Relaxed structures: P21/m TiS3(001) on Fd-3m Ge(110)

4 cells of TiS3(001) on 3 of Ge(110), with [010] along [1-1-2]; the film is strained by +1.8% and −1.8% in the plane and +0.0% along its normal. The learned potential PET-MAD placed the film on the substrate, for up to three pairs of terminations. DFT then relaxed up to 6 Å on each side of the interface, with the rest of the substrate held and the rest of the film rigid, and the same atoms of each slab alone.

The interface (66 Ge, 6 H, 72 S and 24 Ti atoms), relaxed in r2SCAN+rVV10:
168
Lattice="4.0008 5.658 0 -8.0016 5.658 0 0 0 60.48" pbc="T T F"
H 0.011 1.942 6.986
H -6 5.136 6.983
H -1.999 5.136 6.983
H 2.002 5.136 6.983
H -3.99 7.6 6.986
H 0.011 7.6 6.986
Ge -3.997 2.852 8.228
Ge 0.004 2.852 8.228
Ge -1.997 4.229 8.228
Ge 2.004 4.229 8.228
Ge -3.997 8.509 8.228
Ge -1.997 9.887 8.228
Ge 0.004 1.418 10.199
Ge -5.998 5.659 10.2
Ge -1.997 5.659 10.2
Ge 2.004 5.659 10.2
Ge -3.997 7.076 10.199
Ge 0.004 7.076 10.199
Ge -3.999 2.829 12.202
Ge 0.002 2.829 12.202
Ge -5.999 4.246 12.202
Ge -1.998 4.246 12.202
Ge 2.003 4.246 12.202
Ge -3.999 8.487 12.202
Ge 0 1.415 14.203
Ge -6.001 5.658 14.203
Ge -2 5.658 14.203
Ge 2 5.658 14.203
Ge -4.001 7.072 14.203
Ge 0 7.072 14.203
Ge -4.001 2.829 16.203
Ge 0 2.829 16.203
Ge -6.001 4.244 16.203
Ge -2 4.244 16.203
Ge 2 4.244 16.203
Ge -4.001 8.487 16.203
Ge 0 1.415 18.203
Ge -6.001 5.658 18.203
Ge -2 5.658 18.203
Ge 2 5.658 18.203
Ge -4.001 7.072 18.203
Ge 0 7.072 18.203
Ge -4.001 2.829 20.204
Ge 0 2.829 20.204
Ge -6.001 4.244 20.204
Ge -2 4.244 20.204
Ge 2 4.244 20.204
Ge -4.001 8.487 20.204
Ge 0 1.415 22.204
Ge -6.001 5.658 22.204
Ge -2 5.658 22.204
Ge 2 5.658 22.204
Ge -4.001 7.072 22.204
Ge 0 7.072 22.204
Ge -0.04 2.817 24.246
Ge -2.055 4.22 24.23
Ge 1.971 4.221 24.164
Ge -4.034 8.496 24.166
Ge -0.066 8.469 24.21
Ge -2.047 9.92 24.213
Ge 1.991 5.624 26.135
Ge -0.049 6.913 26.107
Ge -4.064 7.114 26.146
Ge -6.034 5.71 26.191
Ge -2.138 5.65 26.225
Ge -0.051 1.423 26.283
Ge -0.205 8.344 28.023
Ge -0.121 3.107 28.111
Ge -4.192 8.525 28.111
Ge -2.145 9.822 28.068
Ge -2.275 4.157 28.196
Ge 1.926 4.415 28.227
S -3.576 7.306 29.853
S -5.416 4.571 30.116
S -0.322 7.416 30.257
S 1.364 6.017 30.389
S -6.53 7.318 30.42
S -0.267 2.887 30.486
S -2.392 4.591 30.454
S -4.552 10.228 30.634
Ti -2.475 2.411 31.799
Ti -0.446 5.268 31.819
Ti -4.59 8.185 31.835
Ti -6.684 5.305 31.923
S -0.598 1.057 32.838
S -4.566 3.891 32.803
S 1.424 3.886 32.827
S -2.568 6.736 32.752
S -1.554 3.885 33.585
S -5.58 6.729 33.612
S 0.414 6.738 33.602
S -3.578 9.512 33.654
Ti 0.417 2.479 34.563
Ti -3.584 5.308 34.563
Ti 2.418 5.308 34.563
Ti -1.583 8.137 34.563
S 0.242 0.471 36.045
S -3.759 3.3 36.045
S 2.242 3.3 36.045
S -1.758 6.129 36.045
S -1.4 1.663 36.057
S -5.401 4.492 36.057
S 0.6 4.492 36.057
S -3.401 7.321 36.057
S 0.682 2.304 39.136
S -1.676 3.944 39.113
S -3.319 5.133 39.136
S 2.682 5.133 39.136
S -5.677 6.773 39.113
S 0.324 6.773 39.113
S -1.319 7.962 39.136
S -3.677 9.602 39.113
Ti -3.493 3.119 40.613
Ti -7.494 5.948 40.613
Ti -1.493 5.948 40.613
Ti -5.494 8.777 40.613
S -1.493 1.708 41.536
S -5.494 4.537 41.536
S 0.507 4.537 41.536
S -3.494 7.366 41.536
S -2.495 4.535 42.376
S -6.495 7.364 42.376
S -0.494 7.364 42.376
S -4.495 10.193 42.376
Ti -0.495 3.124 43.3
Ti -4.496 5.953 43.3
Ti 1.506 5.953 43.3
Ti -2.495 8.782 43.3
S -0.67 1.116 44.782
S -2.312 2.308 44.794
S -4.671 3.945 44.782
S 1.33 3.945 44.782
S -6.313 5.136 44.794
S -0.312 5.136 44.794
S -2.67 6.774 44.782
S -4.313 7.965 44.794
S -2.588 4.589 47.85
S -6.589 7.418 47.85
S -0.588 7.418 47.85
S -4.588 10.247 47.85
S -0.23 2.949 47.873
S -4.231 5.778 47.873
S 1.77 5.778 47.873
S -2.231 8.607 47.873
Ti -0.404 0.935 49.35
Ti -4.405 3.764 49.35
Ti 1.596 3.764 49.35
Ti -2.405 6.593 49.35
S -2.404 2.35 50.275
S -6.404 5.179 50.275
S -0.403 5.179 50.275
S -4.404 8.008 50.275
S 0.595 2.35 51.1
S -3.406 5.179 51.1
S 2.595 5.179 51.1
S -1.406 8.008 51.1
Ti -1.407 3.769 52.026
Ti -5.408 6.598 52.026
Ti 0.593 6.598 52.026
Ti -3.408 9.427 52.026
S -1.587 1.764 53.511
S -3.232 2.946 53.505
S -5.588 4.593 53.511
S 0.413 4.593 53.511
S -7.233 5.775 53.505
S -1.232 5.776 53.505
S -3.588 7.422 53.511
S -5.233 8.604 53.505

The strained slab of P21/m TiS3(001) alone (72 S and 24 Ti atoms), relaxed in r2SCAN+rVV10:
96
Lattice="4.0008 5.658 0 -8.0016 5.658 0 0 0 38.4" pbc="T T F"
S -0.919 3.234 7.626
S -2.579 4.407 7.633
S -4.921 6.062 7.626
S 1.082 6.063 7.627
S -6.58 7.237 7.633
S -0.579 7.236 7.633
S -2.92 8.891 7.626
S -4.579 10.067 7.633
Ti -2.747 2.404 9.119
Ti -6.748 5.233 9.119
Ti -0.746 5.233 9.119
Ti -4.747 8.062 9.119
S -0.747 0.99 10.041
S -4.748 3.819 10.041
S 1.254 3.819 10.041
S -2.747 6.648 10.041
S -1.746 3.818 10.885
S -5.747 6.647 10.885
S 0.254 6.647 10.885
S -3.747 9.476 10.885
Ti 0.253 2.403 11.807
Ti -3.748 5.232 11.807
Ti 2.254 5.232 11.807
Ti -1.747 8.061 11.807
S 0.078 0.395 13.288
S -1.564 1.587 13.3
S -3.923 3.224 13.288
S 2.079 3.224 13.288
S -5.565 4.416 13.3
S 0.436 4.416 13.3
S -1.922 6.053 13.288
S -3.565 7.245 13.3
S 0.518 2.229 16.379
S -1.84 3.869 16.356
S -3.483 5.058 16.379
S 2.518 5.058 16.379
S -5.841 6.697 16.356
S 0.16 6.697 16.356
S -1.482 7.886 16.379
S -3.841 9.527 16.356
Ti -3.657 3.044 17.856
Ti -7.658 5.873 17.856
Ti -1.657 5.873 17.856
Ti -5.657 8.702 17.856
S -1.657 1.633 18.779
S -5.658 4.462 18.779
S 0.343 4.462 18.779
S -3.658 7.291 18.779
S -2.659 4.459 19.619
S -6.659 7.288 19.619
S -0.658 7.288 19.619
S -4.659 10.117 19.619
Ti -0.659 3.048 20.544
Ti -4.659 5.877 20.544
Ti 1.342 5.877 20.544
Ti -2.659 8.706 20.544
S -0.834 1.04 22.025
S -2.476 2.232 22.037
S -4.835 3.869 22.025
S 1.167 3.869 22.025
S -6.477 5.061 22.037
S -0.476 5.061 22.037
S -2.834 6.698 22.025
S -4.476 7.89 22.037
S -0.394 2.873 25.116
S -2.752 4.513 25.093
S -4.395 5.702 25.116
S 1.607 5.702 25.116
S -6.753 7.342 25.093
S -0.751 7.342 25.093
S -2.394 8.531 25.116
S -4.752 10.171 25.093
Ti -0.568 0.859 26.593
Ti -4.569 3.688 26.593
Ti 1.433 3.688 26.593
Ti -2.568 6.517 26.593
S -2.567 2.275 27.518
S -6.568 5.104 27.518
S -0.567 5.104 27.518
S -4.568 7.933 27.518
S 0.431 2.274 28.343
S -3.57 5.103 28.343
S 2.431 5.103 28.343
S -1.57 7.932 28.343
Ti -1.571 3.693 29.269
Ti -5.572 6.522 29.269
Ti 0.429 6.523 29.269
Ti -3.571 9.351 29.269
S -3.396 2.871 30.748
S -7.397 5.7 30.748
S -1.396 5.7 30.748
S -5.397 8.529 30.748
S -1.751 1.688 30.754
S -5.752 4.517 30.754
S 0.249 4.517 30.754
S -3.751 7.346 30.754
